Relaxed crystal structures

Ba3GeSi2O9 (Amm2), relaxed in r2SCAN:
{"group": "Amm2", "cell": {"a": 5.661, "b": 12.532, "c": 7.295}, "sites": [["Ba", "2a", 0, 0, 0], ["Ba", "4d", 0, 0.1725, 0.4994], ["Ge", "2b", 0.5, 0, 0.5865], ["Si", "4e", 0.5, 0.1247, 0.2086], ["O", "2b", 0.5, 0, 0.1277], ["O", "4c", 0.2286, 0, 0.6884], ["O", "4e", 0.5, 0.1136, 0.4364], ["O", "8f", 0.25, 0.1752, 0.1539]]}

Ba3GeSi2O9 (Cm), relaxed in r2SCAN:
{"group": "Cm", "cell": {"a": 7.592, "b": 12.884, "c": 5.91, "beta": 115.79}, "sites": [["Ba", "2a", 0.824, 0, 0.475], ["Ba", "4b", 0.3505, 0.1725, 0.5235], ["Ge", "2a", 0.2518, 0, 0.007], ["Si", "4b", 0.888, 0.1224, 0.0082], ["O", "2a", 0.8107, 0, 0.9999], ["O", "4b", 0.107, 0.11, 0.0095], ["O", "2a", 0.4516, 0, 0.2942], ["O", "2a", 0.2621, 0, 0.7229], ["O", "4b", 0.9182, 0.1704, 0.2725], ["O", "4b", 0.7451, 0.175, 0.7474]]}

Ba3GeSi2O9 (P1), relaxed in r2SCAN:
{"group": "P1", "cell": {"a": 7.517, "b": 7.472, "c": 5.905, "alpha": 102.4, "beta": 102.54, "gamma": 119.63}, "sites": [["Ba", "1a", 0.824, 0.824, 0.475], ["Ba", "1a", 0.1813, 0.5257, 0.5246], ["Ba", "1a", 0.5183, 0.1944, 0.5256], ["Si", "1a", 0.2519, 0.2584, 0.0091], ["Ge", "1a", 0.7651, 0.0209, 0.0095], ["Si", "1a", 0.0136, 0.775, 0.0095], ["O", "1a", 0.8001, 0.797, -0.0049], ["O", "1a", 0.021, 0.2375, 0.014], ["O", "1a", 0.2091, 0.0174, 0.0131], ["O", "1a", 0.4464, 0.4478, 0.2718], ["O", "1a", 0.27, 0.2734, 0.748], ["O", "1a", 0.7565, 0.1083, 0.2978], ["O", "1a", 0.5633, 0.9266, 0.7264], ["O", "1a", 0.0963, 0.76, 0.274], ["O", "1a", 0.9323, 0.5847, 0.7485]]}

Ba3SrTa2O9 (P321), relaxed in r2SCAN:
{"group": "P321", "cell": {"a": 5.966, "c": 7.532}, "sites": [["Ba", "1a", 0, 0, 0], ["Ba", "2d", "1/3", "2/3", 0.3142], ["Sr", "1b", 0, 0, 0.5], ["Ta", "2d", "1/3", "2/3", 0.8355], ["O", "3e", 0.5248, 0, 0], ["O", "6g", 0.216, 0.8574, 0.6993]]}

Ba3SrTa2O9 (P321), relaxed in r2SCAN:
{"group": "P321", "cell": {"a": 5.897, "c": 8.168}, "sites": [["Sr", "1a", 0, 0, 0], ["Ba", "2d", "1/3", "2/3", 0.2678], ["Ba", "1b", 0, 0, 0.5], ["Ta", "2d", "1/3", "2/3", 0.8429], ["O", "3e", 0.5466, 0, 0], ["O", "6g", 0.2235, 0.8727, 0.7261]]}

Ba3SrNb2O9 (P321), relaxed in r2SCAN:
{"group": "P321", "cell": {"a": 5.967, "c": 7.586}, "sites": [["Ba", "1a", 0, 0, 0], ["Ba", "2d", "1/3", "2/3", 0.302], ["Sr", "1b", 0, 0, 0.5], ["Nb", "2d", "1/3", "2/3", 0.8325], ["O", "3e", 0.5255, 0, 0], ["O", "6g", 0.2156, 0.8586, 0.7009]]}
